Relaxed structures from a DFT study of Rh(CF3C(O)CC(CF3)O)(CO)2 adsorbed on Rh(111)

They can include metastable forms and reference structures, such as a clean host or a free molecule. Learned potentials proposed many of the starting structures, and made any amorphous part.

A slab (C7F6O4Rh101), relaxed in rev-vdW-DF2 with the first 50 atoms held:
118
Lattice="13.4753 0 0 -6.7377 11.67 0 0 0 25" pbc="T T F"
Rh 0 1.556 6
Rh 2.695 1.556 6
Rh 5.39 1.556 6
Rh 8.085 1.556 6
Rh 10.78 1.556 6
Rh -1.347 3.89 6
Rh 1.348 3.89 6
Rh 4.043 3.89 6
Rh 6.738 3.89 6
Rh 9.433 3.89 6
Rh -2.695 6.224 6
Rh 0 6.224 6
Rh 2.695 6.224 6
Rh 5.39 6.224 6
Rh 8.085 6.224 6
Rh -4.043 8.558 6
Rh -1.347 8.558 6
Rh 1.348 8.558 6
Rh 4.043 8.558 6
Rh 6.738 8.558 6
Rh -5.39 10.892 6
Rh -2.695 10.892 6
Rh 0 10.892 6
Rh 2.695 10.892 6
Rh 5.39 10.892 6
Rh 1.348 0.778 8.2
Rh 4.043 0.778 8.2
Rh 6.738 0.778 8.2
Rh 9.433 0.778 8.2
Rh 12.128 0.778 8.2
Rh 0 3.112 8.2
Rh 2.695 3.112 8.2
Rh 5.39 3.112 8.2
Rh 8.085 3.112 8.2
Rh 10.78 3.112 8.2
Rh -1.347 5.446 8.2
Rh 1.348 5.446 8.2
Rh 4.043 5.446 8.2
Rh 6.738 5.446 8.2
Rh 9.433 5.446 8.2
Rh -2.695 7.78 8.2
Rh 0 7.78 8.2
Rh 2.695 7.78 8.2
Rh 5.39 7.78 8.2
Rh 8.085 7.78 8.2
Rh -4.043 10.114 8.2
Rh -1.347 10.114 8.2
Rh 1.348 10.114 8.2
Rh 4.043 10.114 8.2
Rh 6.738 10.114 8.2
Rh 1.35 2.337 10.357
Rh 4.045 2.336 10.361
Rh 6.74 2.328 10.356
Rh 9.433 2.327 10.362
Rh 12.122 2.322 10.357
Rh -2.689 4.67 10.359
Rh 0.003 4.671 10.353
Rh 2.698 4.692 10.399
Rh 5.388 4.672 10.355
Rh 8.089 4.667 10.354
Rh -4.034 7.003 10.359
Rh -1.336 7.015 10.376
Rh 1.35 6.993 10.365
Rh 4.036 7.003 10.374
Rh 6.734 7.003 10.356
Rh -5.388 9.335 10.358
Rh -2.683 9.336 10.358
Rh 0.013 9.327 10.369
Rh 2.685 9.323 10.384
Rh 5.374 9.325 10.385
Rh 4.006 11.639 10.411
Rh -4.036 11.668 10.357
Rh -1.343 11.662 10.352
Rh 1.349 11.662 10.363
Rh 6.726 11.661 10.355
Rh 0.009 1.552 12.527
Rh 2.696 1.55 12.526
Rh 5.395 1.553 12.519
Rh 8.097 1.585 12.528
Rh 10.785 1.559 12.537
Rh -1.352 3.864 12.526
Rh 1.341 3.859 12.534
Rh 4.065 3.857 12.53
Rh 6.753 3.885 12.52
Rh 9.445 3.897 12.527
Rh -2.694 6.216 12.534
Rh -0.014 6.153 12.521
Rh 5.435 6.192 12.515
Rh 8.103 6.218 12.523
Rh -4.021 8.553 12.527
Rh 6.793 8.559 12.522
Rh -5.379 10.897 12.525
Rh -2.706 10.904 12.515
Rh 5.424 10.921 12.529
Rh 1.278 8.489 12.577
Rh -1.363 8.591 12.645
Rh 4.131 8.582 12.648
Rh 0.02 10.95 12.569
Rh 2.685 10.892 12.649
Rh 2.725 6.158 12.721
C -0.054 8.96 14.148
C 0.567 10.33 14.471
C 4.541 8.61 14.552
O 1.937 10.314 14.614
C 3.026 6.072 14.668
Rh 2.629 8.04 14.746
C -0.138 8.058 15.296
O 5.326 8.798 15.412
O 3.301 5.305 15.521
F -1.404 11.272 15.484
C -0.061 11.141 15.612
F 7.211 0.705 15.7
F -1.865 6.46 15.669
F -2.451 8.57 15.721
O 0.891 7.571 15.824
C -1.463 7.709 16.023
F 0.158 10.516 16.805
F -1.277 7.723 17.351

A slab (C7F6O4Rh101), relaxed in rev-vdW-DF2 with the first 50 atoms held:
118
Lattice="13.4753 0 0 -6.7377 11.67 0 0 0 25" pbc="T T F"
Rh 0 1.556 6
Rh 2.695 1.556 6
Rh 5.39 1.556 6
Rh 8.085 1.556 6
Rh 10.78 1.556 6
Rh -1.347 3.89 6
Rh 1.348 3.89 6
Rh 4.043 3.89 6
Rh 6.738 3.89 6
Rh 9.433 3.89 6
Rh -2.695 6.224 6
Rh 0 6.224 6
Rh 2.695 6.224 6
Rh 5.39 6.224 6
Rh 8.085 6.224 6
Rh -4.043 8.558 6
Rh -1.347 8.558 6
Rh 1.348 8.558 6
Rh 4.043 8.558 6
Rh 6.738 8.558 6
Rh -5.39 10.892 6
Rh -2.695 10.892 6
Rh 0 10.892 6
Rh 2.695 10.892 6
Rh 5.39 10.892 6
Rh 1.348 0.778 8.2
Rh 4.043 0.778 8.2
Rh 6.738 0.778 8.2
Rh 9.433 0.778 8.2
Rh 12.128 0.778 8.2
Rh 0 3.112 8.2
Rh 2.695 3.112 8.2
Rh 5.39 3.112 8.2
Rh 8.085 3.112 8.2
Rh 10.78 3.112 8.2
Rh -1.347 5.446 8.2
Rh 1.348 5.446 8.2
Rh 4.043 5.446 8.2
Rh 6.738 5.446 8.2
Rh 9.433 5.446 8.2
Rh -2.695 7.78 8.2
Rh 0 7.78 8.2
Rh 2.695 7.78 8.2
Rh 5.39 7.78 8.2
Rh 8.085 7.78 8.2
Rh -4.043 10.114 8.2
Rh -1.347 10.114 8.2
Rh 1.348 10.114 8.2
Rh 4.043 10.114 8.2
Rh 6.738 10.114 8.2
Rh 1.344 2.343 10.346
Rh 4.036 2.327 10.349
Rh -4.043 11.663 10.335
Rh 0.016 0.008 10.41
Rh 5.386 0.007 10.37
Rh 8.081 0.001 10.361
Rh 10.79 0.001 10.362
Rh -1.332 2.319 10.376
Rh 6.721 2.325 10.38
Rh 9.433 2.329 10.363
Rh 5.366 4.65 10.389
Rh -2.688 4.66 10.359
Rh 0.006 4.659 10.36
Rh 2.705 4.656 10.383
Rh 8.076 4.658 10.358
Rh -4.042 7.01 10.357
Rh -1.347 7.006 10.359
Rh 1.35 6.996 10.359
Rh 4.043 6.998 10.359
Rh 6.736 6.998 10.358
Rh -0.004 9.341 10.36
Rh 2.697 9.336 10.357
Rh 5.395 9.342 10.365
Rh -5.389 9.354 10.383
Rh -2.694 9.354 10.38
Rh 2.684 1.507 12.491
Rh 8.094 1.551 12.533
Rh 10.772 1.551 12.531
Rh -1.36 3.901 12.525
Rh 1.339 3.924 12.516
Rh 6.763 3.902 12.531
Rh 9.437 3.89 12.527
Rh -2.691 6.215 12.525
Rh -0.001 6.228 12.528
Rh 2.697 6.239 12.529
Rh 5.396 6.229 12.533
Rh 8.093 6.214 12.525
Rh -4.04 8.515 12.527
Rh -1.336 8.546 12.53
Rh 6.725 8.526 12.53
Rh 1.352 8.555 12.526
Rh 4.039 8.553 12.529
Rh 0.018 10.877 12.526
Rh 2.698 10.887 12.528
Rh 5.372 10.881 12.537
Rh 5.418 1.579 12.633
Rh 4.059 3.884 12.625
Rh -5.393 10.834 12.594
Rh 0.004 1.574 12.726
Rh -2.681 10.854 12.653
C 3.668 0.84 14.151
O -4.816 10.892 14.542
C 4.596 1.924 14.551
O 3.94 3.152 14.594
C -3.516 11.19 14.623
C 0.012 1.603 14.728
Rh 1.762 2.594 14.691
F 6.592 0.954 15.514
O 12.788 1.175 15.571
C 5.635 1.892 15.683
F -3.222 9.085 15.681
F 6.261 3.088 15.768
C -2.872 10.39 15.764
F -1.524 10.45 15.758
C 1.163 3.848 15.949
O 0.754 4.679 16.63
F 5.034 1.659 16.876
F -3.304 10.852 16.96

A slab (C7F6O4Rh101), relaxed in rev-vdW-DF2 with the first 50 atoms held:
118
Lattice="13.4753 0 0 -6.7377 11.67 0 0 0 25" pbc="T T F"
Rh 0 1.556 6
Rh 2.695 1.556 6
Rh 5.39 1.556 6
Rh 8.085 1.556 6
Rh 10.78 1.556 6
Rh -1.347 3.89 6
Rh 1.348 3.89 6
Rh 4.043 3.89 6
Rh 6.738 3.89 6
Rh 9.433 3.89 6
Rh -2.695 6.224 6
Rh 0 6.224 6
Rh 2.695 6.224 6
Rh 5.39 6.224 6
Rh 8.085 6.224 6
Rh -4.043 8.558 6
Rh -1.347 8.558 6
Rh 1.348 8.558 6
Rh 4.043 8.558 6
Rh 6.738 8.558 6
Rh -5.39 10.892 6
Rh -2.695 10.892 6
Rh 0 10.892 6
Rh 2.695 10.892 6
Rh 5.39 10.892 6
Rh 1.348 0.778 8.2
Rh 4.043 0.778 8.2
Rh 6.738 0.778 8.2
Rh 9.433 0.778 8.2
Rh 12.128 0.778 8.2
Rh 0 3.112 8.2
Rh 2.695 3.112 8.2
Rh 5.39 3.112 8.2
Rh 8.085 3.112 8.2
Rh 10.78 3.112 8.2
Rh -1.347 5.446 8.2
Rh 1.348 5.446 8.2
Rh 4.043 5.446 8.2
Rh 6.738 5.446 8.2
Rh 9.433 5.446 8.2
Rh -2.695 7.78 8.2
Rh 0 7.78 8.2
Rh 2.695 7.78 8.2
Rh 5.39 7.78 8.2
Rh 8.085 7.78 8.2
Rh -4.043 10.114 8.2
Rh -1.347 10.114 8.2
Rh 1.348 10.114 8.2
Rh 4.043 10.114 8.2
Rh 6.738 10.114 8.2
Rh 8.086 0.007 10.369
Rh 1.355 2.329 10.36
Rh 4.052 2.324 10.366
Rh 6.727 2.322 10.376
Rh 9.427 2.327 10.369
Rh 12.122 2.328 10.354
Rh -2.695 4.666 10.357
Rh 0 4.673 10.358
Rh 2.698 4.662 10.359
Rh 5.392 4.661 10.363
Rh 8.084 4.66 10.357
Rh -4.038 7.002 10.357
Rh -1.346 7.023 10.39
Rh 1.346 7.013 10.356
Rh 4.041 7.002 10.354
Rh 6.739 7 10.356
Rh -5.383 9.333 10.358
Rh -2.687 9.335 10.351
Rh 2.688 9.346 10.377
Rh 5.389 9.337 10.357
Rh -0.004 9.351 10.397
Rh -6.737 11.668 10.354
Rh -4.033 11.666 10.365
Rh -1.343 11.669 10.368
Rh 4.032 11.664 10.374
Rh 2.694 1.546 12.526
Rh 0.004 1.554 12.528
Rh 10.799 1.568 12.521
Rh -1.341 3.878 12.526
Rh 1.352 3.879 12.524
Rh 4.037 3.893 12.522
Rh 6.75 3.916 12.523
Rh 9.435 3.878 12.526
Rh -2.706 6.197 12.528
Rh 0.016 6.188 12.526
Rh 2.703 6.213 12.527
Rh 5.391 6.227 12.524
Rh 8.091 6.223 12.524
Rh -4.055 8.539 12.525
Rh 1.373 8.531 12.524
Rh 4.054 8.542 12.518
Rh 6.74 8.554 12.524
Rh -5.398 10.889 12.524
Rh -2.731 10.889 12.499
Rh 5.405 10.889 12.521
Rh 8.09 1.547 12.602
Rh 2.71 10.88 12.591
Rh 5.384 1.588 12.668
Rh -1.338 8.506 12.708
Rh -0.004 10.913 12.672
C 7.254 0.605 14.27
C -0.95 8.309 14.628
O 2.513 11.001 14.63
C 5.999 1.265 14.745
Rh -1.633 10.216 14.72
F 7.025 3.433 15.146
C 1.503 11.617 15.09
O 5.023 0.508 15.25
F 4.851 3.274 15.4
O -0.516 7.56 15.427
C 6.017 2.595 15.535
C -3.089 9.727 15.792
O -4.033 9.399 16.36
C 1.499 11.648 16.639
F 6.185 2.379 16.852
F 8.657 1.193 17.062
F 2.329 10.722 17.141
F 0.269 11.418 17.145

A slab (C7F6O4Rh101), relaxed in rev-vdW-DF2 with the first 50 atoms held:
118
Lattice="13.4753 0 0 -6.7377 11.67 0 0 0 25" pbc="T T F"
Rh 0 1.556 6
Rh 2.695 1.556 6
Rh 5.39 1.556 6
Rh 8.085 1.556 6
Rh 10.78 1.556 6
Rh -1.347 3.89 6
Rh 1.348 3.89 6
Rh 4.043 3.89 6
Rh 6.738 3.89 6
Rh 9.433 3.89 6
Rh -2.695 6.224 6
Rh 0 6.224 6
Rh 2.695 6.224 6
Rh 5.39 6.224 6
Rh 8.085 6.224 6
Rh -4.043 8.558 6
Rh -1.347 8.558 6
Rh 1.348 8.558 6
Rh 4.043 8.558 6
Rh 6.738 8.558 6
Rh -5.39 10.892 6
Rh -2.695 10.892 6
Rh 0 10.892 6
Rh 2.695 10.892 6
Rh 5.39 10.892 6
Rh 1.348 0.778 8.2
Rh 4.043 0.778 8.2
Rh 6.738 0.778 8.2
Rh 9.433 0.778 8.2
Rh 12.128 0.778 8.2
Rh 0 3.112 8.2
Rh 2.695 3.112 8.2
Rh 5.39 3.112 8.2
Rh 8.085 3.112 8.2
Rh 10.78 3.112 8.2
Rh -1.347 5.446 8.2
Rh 1.348 5.446 8.2
Rh 4.043 5.446 8.2
Rh 6.738 5.446 8.2
Rh 9.433 5.446 8.2
Rh -2.695 7.78 8.2
Rh 0 7.78 8.2
Rh 2.695 7.78 8.2
Rh 5.39 7.78 8.2
Rh 8.085 7.78 8.2
Rh -4.043 10.114 8.2
Rh -1.347 10.114 8.2
Rh 1.348 10.114 8.2
Rh 4.043 10.114 8.2
Rh 6.738 10.114 8.2
Rh 0.003 -0.001 10.354
Rh 2.7 0 10.359
Rh 5.395 0.011 10.382
Rh 8.088 0.029 10.402
Rh 10.778 0.004 10.358
Rh 1.355 2.334 10.36
Rh 4.051 2.34 10.38
Rh 6.733 2.319 10.352
Rh 9.427 2.339 10.376
Rh 12.123 2.336 10.358
Rh 0.005 4.667 10.359
Rh 2.706 4.663 10.363
Rh 5.39 4.661 10.355
Rh 8.085 4.66 10.375
Rh 10.769 4.659 10.38
Rh -1.356 6.993 10.357
Rh 1.356 7.001 10.36
Rh 4.05 6.994 10.356
Rh 6.74 6.994 10.365
Rh 9.4 6.973 10.41
Rh -2.697 9.327 10.357
Rh 0.003 9.345 10.359
Rh 2.698 9.339 10.362
Rh 5.393 9.33 10.357
Rh 8.087 9.329 10.362
Rh 10.817 1.526 12.519
Rh 0.015 1.551 12.524
Rh 2.68 1.55 12.527
Rh -1.288 3.892 12.524
Rh 1.379 3.886 12.531
Rh 6.675 3.854 12.455
Rh -2.657 6.249 12.53
Rh 0.015 6.229 12.527
Rh 2.693 6.227 12.519
Rh -4.039 8.556 12.538
Rh -1.337 8.551 12.527
Rh 1.352 8.552 12.529
Rh 4.049 8.554 12.521
Rh 6.751 8.579 12.525
Rh -5.384 10.893 12.528
Rh -2.706 10.859 12.524
Rh 0 10.856 12.534
Rh 2.715 10.865 12.534
Rh 5.403 10.886 12.52
Rh 5.36 1.498 12.595
Rh 4.051 3.931 12.646
Rh 5.409 6.253 12.588
Rh 8.11 1.512 12.714
Rh 9.546 3.914 12.657
Rh 8.063 6.217 12.664
C 5.474 4.132 14.209
C 5.915 5.54 14.512
O 5.258 1.77 14.621
C 9.856 3.908 14.612
O 7.297 5.645 14.649
C 8.243 1.493 14.702
Rh 7.886 3.462 14.66
C 5.547 2.955 15.065
F 5.41 7.735 15.351
O 10.643 4.059 15.473
F 3.853 6.198 15.535
O 8.44 0.733 15.579
C 5.193 6.406 15.558
C 5.555 3.013 16.61
F 5.623 6.152 16.811
F 5.605 1.788 17.14
F 4.46 3.638 17.086
F 6.656 3.699 17.062

A slab (C7F6O4Rh101), relaxed in rev-vdW-DF2 with the first 50 atoms held:
118
Lattice="13.4753 0 0 -6.7377 11.67 0 0 0 25" pbc="T T F"
Rh 0 1.556 6
Rh 2.695 1.556 6
Rh 5.39 1.556 6
Rh 8.085 1.556 6
Rh 10.78 1.556 6
Rh -1.347 3.89 6
Rh 1.348 3.89 6
Rh 4.043 3.89 6
Rh 6.738 3.89 6
Rh 9.433 3.89 6
Rh -2.695 6.224 6
Rh 0 6.224 6
Rh 2.695 6.224 6
Rh 5.39 6.224 6
Rh 8.085 6.224 6
Rh -4.043 8.558 6
Rh -1.347 8.558 6
Rh 1.348 8.558 6
Rh 4.043 8.558 6
Rh 6.738 8.558 6
Rh -5.39 10.892 6
Rh -2.695 10.892 6
Rh 0 10.892 6
Rh 2.695 10.892 6
Rh 5.39 10.892 6
Rh 1.348 0.778 8.2
Rh 4.043 0.778 8.2
Rh 6.738 0.778 8.2
Rh 9.433 0.778 8.2
Rh 12.128 0.778 8.2
Rh 0 3.112 8.2
Rh 2.695 3.112 8.2
Rh 5.39 3.112 8.2
Rh 8.085 3.112 8.2
Rh 10.78 3.112 8.2
Rh -1.347 5.446 8.2
Rh 1.348 5.446 8.2
Rh 4.043 5.446 8.2
Rh 6.738 5.446 8.2
Rh 9.433 5.446 8.2
Rh -2.695 7.78 8.2
Rh 0 7.78 8.2
Rh 2.695 7.78 8.2
Rh 5.39 7.78 8.2
Rh 8.085 7.78 8.2
Rh -4.043 10.114 8.2
Rh -1.347 10.114 8.2
Rh 1.348 10.114 8.2
Rh 4.043 10.114 8.2
Rh 6.738 10.114 8.2
Rh 5.401 0 10.353
Rh 8.095 0.013 10.382
Rh 1.341 2.329 10.359
Rh 4.048 2.335 10.353
Rh 6.747 2.332 10.365
Rh 9.44 2.33 10.371
Rh 12.115 2.32 10.373
Rh -0.009 4.659 10.36
Rh 2.703 4.676 10.355
Rh 5.406 4.663 10.388
Rh 8.089 4.651 10.383
Rh 10.773 4.656 10.366
Rh -1.35 6.993 10.359
Rh 1.351 7.003 10.354
Rh 4.046 7.028 10.4
Rh 6.735 7.001 10.36
Rh 9.43 6.991 10.356
Rh -2.692 9.331 10.355
Rh 0.009 9.336 10.361
Rh 2.702 9.345 10.36
Rh 5.384 9.333 10.376
Rh 8.08 9.333 10.356
Rh -4.043 11.666 10.355
Rh 4.05 11.663 10.373
Rh 6.725 11.66 10.381
Rh 5.356 1.532 12.516
Rh 0.034 1.577 12.527
Rh 2.704 1.559 12.524
Rh -1.327 3.906 12.521
Rh 1.361 3.892 12.526
Rh 4.028 3.885 12.521
Rh -2.696 6.214 12.529
Rh 0.004 6.222 12.525
Rh 2.682 6.21 12.532
Rh 5.396 6.221 12.529
Rh 8.104 6.227 12.529
Rh -4.028 8.55 12.523
Rh -1.353 8.546 12.526
Rh 1.322 8.533 12.531
Rh 6.771 8.521 12.521
Rh -5.339 10.891 12.517
Rh -2.683 10.878 12.522
Rh -0.007 10.877 12.528
Rh 2.654 10.886 12.487
Rh 8.064 1.528 12.642
Rh 6.724 3.899 12.574
Rh 5.479 10.915 12.645
Rh 10.817 1.558 12.652
Rh 9.449 3.875 12.653
Rh 4.027 8.528 12.747
C 9.133 2.522 14.185
O 6.94 3.477 14.537
C 5.813 10.698 14.548
C 10.304 1.776 14.745
C 7.763 2.464 14.687
C 4.004 8.426 14.723
Rh 3.818 10.436 14.675
F -1.897 3.851 15.09
O 10.11 0.609 15.354
O 6.575 10.673 15.444
F 7.428 0.201 15.544
C 11.32 2.595 15.577
O 4.048 7.673 15.625
F -0.968 1.956 15.668
C 7.298 1.52 15.834
F 5.993 1.729 16.098
F 10.851 2.77 16.828
F 7.997 1.772 16.96
